Relaxed structures from a DFT study of cyclo[C(CH2CH3)(SiH)CHCHCHCH] adsorbed on Ni-terminated δ-Ni2Si(100) (axes b < a < c)

They can include metastable forms and reference structures, such as a clean host or a free molecule. Learned potentials proposed many of the starting structures, and made any amorphous part.

A slab (C7H10Ni48Si25), relaxed in rev-vdW-DF2 with the first 32 atoms held:
90
Lattice="10.2355 0 0 -0.551 10.2207 0 0 0 25" pbc="T T F"
Ni 0.311 1.679 6
Ni 7.85 4.234 6
Ni 5.154 6.789 6
Ni 2.457 9.344 6
Ni 4.737 0.949 6.646
Ni 2.041 3.504 6.646
Ni 9.58 6.059 6.646
Ni 6.883 8.614 6.646
Si 9.008 0.055 6.872
Si 6.311 2.61 6.872
Si 3.615 5.165 6.872
Si 0.918 7.72 6.872
Si 2.542 1.332 7.232
Si -0.155 3.887 7.232
Si 7.384 6.443 7.232
Si 4.687 8.998 7.232
Ni 8.507 2.226 7.459
Ni 5.81 4.782 7.459
Ni 3.114 7.337 7.459
Ni 0.417 9.892 7.459
Ni 6.777 0.401 8.104
Ni 4.081 2.956 8.104
Ni 1.384 5.511 8.104
Ni 8.923 8.067 8.104
Ni 0.762 2.154 8.508
Ni 8.3 4.709 8.508
Ni 5.604 7.264 8.508
Ni 2.907 9.819 8.508
Ni 9.268 0.329 9.154
Ni 6.571 2.884 9.154
Ni 3.874 5.439 9.154
Ni 1.178 7.994 9.154
Si 2.317 3.772 9.325
Si 9.841 6.333 9.283
Si 7.136 8.905 9.332
Si 4.999 1.224 9.36
Si 6.043 5.056 9.713
Si 8.739 2.475 9.778
Si 3.348 7.564 9.799
Si 0.64 10.138 9.793
Ni 2.787 1.59 9.935
Ni 0.093 4.122 9.881
Ni 7.612 6.711 9.881
Ni 4.923 9.244 9.937
Ni 7.246 0.881 10.568
Ni 4.6 3.487 10.616
Ni 1.807 5.916 10.581
Ni 9.304 8.512 10.583
Ni 7.767 4.25 11
Ni 2.473 9.358 11.041
Ni 0.283 1.695 11.082
Ni 5.169 6.707 11.11
Ni 9.502 5.963 11.46
Ni 4.676 0.88 11.58
Ni 2.072 3.489 11.554
Ni 6.867 8.623 11.565
Si 0.837 7.632 12.029
Si 6.189 2.469 12.186
Si -0.068 3.81 12.166
Si 7.32 6.492 12.158
Si 2.493 1.306 12.261
Si 3.543 5.09 12.303
Ni 3.065 7.298 12.258
Si 4.671 8.944 12.268
Ni 0.376 9.84 12.251
Si 8.379 10.213 12.321
Ni 8.455 2.278 12.407
Ni 5.83 4.755 12.638
Ni 6.715 0.353 12.919
Ni 4.035 2.883 12.925
Ni 1.241 5.517 12.991
Ni 8.94 7.915 12.988
Si 7.916 4.257 13.414
H 6.27 4.429 14.108
C 0.151 5.152 14.732
C 8.635 6.785 14.727
C 8.863 5.274 14.806
C 0.729 6.443 14.81
C -0.355 7.454 14.808
H 0.638 4.261 15.134
H 7.707 7.198 15.132
H 1.709 6.661 15.236
H -0.208 8.448 15.233
H 7.938 2.686 15.716
C 8.358 4.781 16.193
H 7.295 5.064 16.289
H 9.559 2.956 16.38
C 8.511 3.282 16.446
H 8.903 5.352 16.966
H 8.142 3.024 17.449

A slab (C7H10Ni48Si25), relaxed in rev-vdW-DF2 with the first 32 atoms held:
90
Lattice="10.2355 0 0 -0.551 10.2207 0 0 0 25" pbc="T T F"
Ni 0.311 1.679 6
Ni 7.85 4.234 6
Ni 5.154 6.789 6
Ni 2.457 9.344 6
Ni 4.737 0.949 6.646
Ni 2.041 3.504 6.646
Ni 9.58 6.059 6.646
Ni 6.883 8.614 6.646
Si 9.008 0.055 6.872
Si 6.311 2.61 6.872
Si 3.615 5.165 6.872
Si 0.918 7.72 6.872
Si 2.542 1.332 7.232
Si -0.155 3.887 7.232
Si 7.384 6.443 7.232
Si 4.687 8.998 7.232
Ni 8.507 2.226 7.459
Ni 5.81 4.782 7.459
Ni 3.114 7.337 7.459
Ni 0.417 9.892 7.459
Ni 6.777 0.401 8.104
Ni 4.081 2.956 8.104
Ni 1.384 5.511 8.104
Ni 8.923 8.067 8.104
Ni 0.762 2.154 8.508
Ni 8.3 4.709 8.508
Ni 5.604 7.264 8.508
Ni 2.907 9.819 8.508
Ni 9.268 0.329 9.154
Ni 6.571 2.884 9.154
Ni 3.874 5.439 9.154
Ni 1.178 7.994 9.154
Si 4.984 1.208 9.217
Si 2.286 3.793 9.363
Si 9.84 6.335 9.368
Si 7.158 8.874 9.367
Si 8.747 2.466 9.765
Si 6.037 5.036 9.765
Si 3.343 7.571 9.802
Si 0.639 10.134 9.802
Ni 2.769 1.592 9.884
Ni 4.935 9.237 9.885
Ni 0.078 4.138 9.955
Ni 7.622 6.688 9.961
Ni 1.799 5.96 10.538
Ni 9.349 8.505 10.538
Ni 7.277 0.789 10.595
Ni 4.443 3.478 10.595
Ni 7.901 4.285 10.977
Ni 0.303 1.724 11.056
Ni 5.201 6.791 11.052
Ni 2.459 9.345 11.087
Ni 4.688 0.894 11.397
Ni 2.05 3.452 11.61
Ni 9.571 6.049 11.602
Ni 6.832 8.622 11.615
Si 6.243 2.539 11.773
Si 2.528 1.292 12.191
Ni 3.105 7.274 12.25
Si 4.651 8.985 12.196
Ni 0.355 9.877 12.25
Si 8.89 0.016 12.317
Ni 8.448 2.276 12.33
Si -0.139 3.867 12.298
Ni 5.861 4.733 12.325
Si 3.58 5.042 12.318
Si 7.366 6.457 12.308
Si 0.865 7.662 12.326
Ni 1.378 5.474 12.899
Ni 8.889 8.059 12.9
Ni 6.6 0.531 12.998
Ni 4.21 2.779 12.99
Si 7.408 3.787 13.76
H 8.367 4.71 14.468
C 5.462 0.618 14.799
C 4.371 1.618 14.795
C 6.687 1.299 14.939
C 4.933 2.899 14.937
H 3.343 1.351 15.043
C 6.438 2.79 15.124
H 4.737 9.797 15.07
H 7.601 0.846 15.329
H 4.383 3.766 15.307
H 6.944 5.383 16.195
C 6.872 3.223 16.548
H 7.963 3.073 16.63
C 6.524 4.665 16.915
H 5.436 4.825 16.952
H 6.407 2.532 17.276
H 6.926 4.914 17.907

A slab (C7H10Ni48Si25), relaxed in rev-vdW-DF2 with the first 32 atoms held:
90
Lattice="10.2355 0 0 -0.551 10.2207 0 0 0 25" pbc="T T F"
Ni 0.311 1.679 6
Ni 7.85 4.234 6
Ni 5.154 6.789 6
Ni 2.457 9.344 6
Ni 4.737 0.949 6.646
Ni 2.041 3.504 6.646
Ni 9.58 6.059 6.646
Ni 6.883 8.614 6.646
Si 9.008 0.055 6.872
Si 6.311 2.61 6.872
Si 3.615 5.165 6.872
Si 0.918 7.72 6.872
Si 2.542 1.332 7.232
Si -0.155 3.887 7.232
Si 7.384 6.443 7.232
Si 4.687 8.998 7.232
Ni 8.507 2.226 7.459
Ni 5.81 4.782 7.459
Ni 3.114 7.337 7.459
Ni 0.417 9.892 7.459
Ni 6.777 0.401 8.104
Ni 4.081 2.956 8.104
Ni 1.384 5.511 8.104
Ni 8.923 8.067 8.104
Ni 0.762 2.154 8.508
Ni 8.3 4.709 8.508
Ni 5.604 7.264 8.508
Ni 2.907 9.819 8.508
Ni 9.268 0.329 9.154
Ni 6.571 2.884 9.154
Ni 3.874 5.439 9.154
Ni 1.178 7.994 9.154
Si 2.317 3.772 9.325
Si 9.841 6.333 9.279
Si 7.136 8.905 9.333
Si 4.999 1.224 9.359
Si 6.044 5.055 9.716
Si 8.74 2.475 9.777
Si 3.348 7.564 9.799
Si 0.639 10.138 9.794
Ni 2.786 1.589 9.935
Ni 0.093 4.122 9.88
Ni 7.612 6.711 9.88
Ni 4.923 9.244 9.937
Ni 7.249 0.882 10.571
Ni 4.596 3.486 10.612
Ni 1.808 5.916 10.579
Ni 9.303 8.512 10.584
Ni 7.772 4.248 11.005
Ni 2.471 9.357 11.042
Ni 0.278 1.694 11.083
Ni 5.169 6.711 11.107
Ni 9.504 5.966 11.454
Ni 4.675 0.878 11.579
Ni 2.067 3.487 11.554
Ni 6.867 8.622 11.566
Si 0.837 7.632 12.028
Si 6.189 2.467 12.179
Si -0.074 3.81 12.165
Si 7.322 6.489 12.157
Si 2.492 1.305 12.26
Si 3.541 5.088 12.3
Ni 3.064 7.296 12.257
Si 4.67 8.943 12.267
Ni 0.375 9.839 12.251
Si 8.377 10.21 12.325
Ni 8.455 2.274 12.423
Ni 5.829 4.755 12.627
Ni 6.713 0.352 12.921
Ni 4.035 2.882 12.921
Ni 1.238 5.516 12.987
Ni 8.94 7.912 12.99
Si 7.907 4.245 13.425
H 6.258 4.412 14.1
C 0.142 5.143 14.725
C 8.634 6.785 14.735
C 8.856 5.274 14.806
C 0.728 6.43 14.805
C -0.351 7.447 14.807
H 0.617 4.245 15.13
H 7.709 7.205 15.138
H 1.71 6.642 15.234
H -0.196 8.441 15.23
H 8.514 3.626 16.179
C 8.342 4.717 16.168
H 7.248 4.859 16.207
H -0.17 5.181 17.436
C 8.98 5.347 17.409
H 8.806 6.432 17.445
H 8.548 4.907 18.319

A slab (C7H10Ni48Si25), relaxed in rev-vdW-DF2 with the first 32 atoms held:
90
Lattice="10.2355 0 0 -0.551 10.2207 0 0 0 25" pbc="T T F"
Ni 0.311 1.679 6
Ni 7.85 4.234 6
Ni 5.154 6.789 6
Ni 2.457 9.344 6
Ni 4.737 0.949 6.646
Ni 2.041 3.504 6.646
Ni 9.58 6.059 6.646
Ni 6.883 8.614 6.646
Si 9.008 0.055 6.872
Si 6.311 2.61 6.872
Si 3.615 5.165 6.872
Si 0.918 7.72 6.872
Si 2.542 1.332 7.232
Si -0.155 3.887 7.232
Si 7.384 6.443 7.232
Si 4.687 8.998 7.232
Ni 8.507 2.226 7.459
Ni 5.81 4.782 7.459
Ni 3.114 7.337 7.459
Ni 0.417 9.892 7.459
Ni 6.777 0.401 8.104
Ni 4.081 2.956 8.104
Ni 1.384 5.511 8.104
Ni 8.923 8.067 8.104
Ni 0.762 2.154 8.508
Ni 8.3 4.709 8.508
Ni 5.604 7.264 8.508
Ni 2.907 9.819 8.508
Ni 9.268 0.329 9.154
Ni 6.571 2.884 9.154
Ni 3.874 5.439 9.154
Ni 1.178 7.994 9.154
Si 9.825 6.319 9.216
Si 4.998 1.224 9.368
Si 2.316 3.764 9.365
Si 7.128 8.903 9.364
Si 8.737 2.462 9.802
Si 6.032 5.024 9.802
Si 3.354 7.577 9.765
Si 0.644 10.146 9.765
Ni 0.093 4.128 9.884
Ni 7.61 6.703 9.883
Ni 2.779 1.578 9.958
Ni 4.92 9.248 9.958
Ni 7.192 0.85 10.538
Ni 4.506 3.394 10.538
Ni 1.885 5.9 10.595
Ni 9.284 8.588 10.594
Ni 2.506 9.396 10.977
Ni 0.358 1.676 11.054
Ni 7.851 4.236 11.087
Ni 5.148 6.836 11.054
Ni 9.528 6.006 11.396
Ni 4.728 0.939 11.602
Ni 1.989 3.511 11.612
Ni 6.892 8.564 11.611
Si 0.85 7.649 11.771
Ni 8.497 2.164 12.25
Si -0.193 3.873 12.193
Ni 5.748 4.768 12.25
Si 7.37 6.404 12.192
Si 2.522 1.347 12.304
Si 6.257 2.553 12.325
Si 3.495 5.125 12.317
Ni 3.057 7.386 12.329
Si 4.703 8.979 12.303
Ni 0.469 9.839 12.328
Si 8.423 10.154 12.316
Ni 6.771 0.365 12.899
Ni 4.045 2.949 12.899
Ni 1.201 5.637 12.995
Ni 9.056 7.894 12.993
Si 2.02 8.884 13.763
H 2.929 9.841 14.494
C 0.041 5.727 14.792
C 9.203 6.748 14.792
C 1.278 6.381 14.94
C 9.793 8.017 14.939
H -0.156 4.685 15.049
H 8.173 6.499 15.05
C 1.06 7.874 15.124
H 2.183 5.905 15.327
H 9.272 8.897 15.322
C 1.515 8.354 16.525
H 2.609 8.226 16.594
H 1.332 9.441 16.593
H 1.035 6.56 17.681
C 0.836 7.641 17.697
H -0.254 7.781 17.678
H 1.208 8.037 18.653

A slab (C7H10Ni48Si25), relaxed in rev-vdW-DF2 with the first 32 atoms held:
90
Lattice="10.2355 0 0 -0.551 10.2207 0 0 0 25" pbc="T T F"
Ni 0.311 1.679 6
Ni 7.85 4.234 6
Ni 5.154 6.789 6
Ni 2.457 9.344 6
Ni 4.737 0.949 6.646
Ni 2.041 3.504 6.646
Ni 9.58 6.059 6.646
Ni 6.883 8.614 6.646
Si 9.008 0.055 6.872
Si 6.311 2.61 6.872
Si 3.615 5.165 6.872
Si 0.918 7.72 6.872
Si 2.542 1.332 7.232
Si -0.155 3.887 7.232
Si 7.384 6.443 7.232
Si 4.687 8.998 7.232
Ni 8.507 2.226 7.459
Ni 5.81 4.782 7.459
Ni 3.114 7.337 7.459
Ni 0.417 9.892 7.459
Ni 6.777 0.401 8.104
Ni 4.081 2.956 8.104
Ni 1.384 5.511 8.104
Ni 8.923 8.067 8.104
Ni 0.762 2.154 8.508
Ni 8.3 4.709 8.508
Ni 5.604 7.264 8.508
Ni 2.907 9.819 8.508
Ni 9.268 0.329 9.154
Ni 6.571 2.884 9.154
Ni 3.874 5.439 9.154
Ni 1.178 7.994 9.154
Si 2.312 3.768 9.32
Si 9.831 6.325 9.298
Si 7.129 8.894 9.34
Si 4.995 1.216 9.36
Si 0.667 10.159 9.702
Si 8.746 2.475 9.784
Si 6.054 5.033 9.789
Si 3.353 7.595 9.764
Ni 2.781 1.577 9.945
Ni 0.098 4.142 9.904
Ni 7.634 6.71 9.93
Ni 4.913 9.242 9.965
Ni 7.163 0.872 10.513
Ni 4.53 3.386 10.525
Ni 1.865 5.956 10.587
Ni 9.362 8.617 10.639
Ni 7.926 4.306 11.041
Ni 0.348 1.598 11.075
Ni 5.15 6.824 11.062
Ni 2.39 9.371 11.058
Ni 2.006 3.46 11.54
Ni 9.603 6.049 11.532
Ni 4.698 0.897 11.6
Ni 6.89 8.563 11.576
Si 0.871 7.734 11.873
Si 8.962 0.016 12.058
Si 3.589 5.083 12.125
Ni 8.453 2.213 12.196
Si -0.174 3.821 12.216
Ni 5.825 4.742 12.219
Si 2.521 1.306 12.27
Si 6.218 2.517 12.304
Si 7.408 6.424 12.262
Si 4.691 8.964 12.312
Ni 3.101 7.325 12.383
Ni 0.425 9.906 12.74
Ni 6.775 0.35 12.856
Ni 4.029 2.933 12.876
Ni 1.348 5.37 12.963
Ni 8.959 8 13.056
Si 1.777 7.189 14.124
H 1.203 5.651 14.544
H 9.978 1.013 14.645
C -0.499 10.187 14.645
C 8.803 9.064 14.836
C 0.819 9.725 14.824
H 2.219 0.152 15.047
H 7.733 9.186 15.004
C 9.554 7.907 15.112
C 0.775 8.29 15.315
H 9.152 6.983 15.53
H 3.342 7.773 16.437
H 2.953 9.476 16.745
C 1.216 8.143 16.789
C 2.695 8.445 17.026
H 0.989 7.114 17.116
H 0.584 8.813 17.4
H 2.955 8.31 18.085
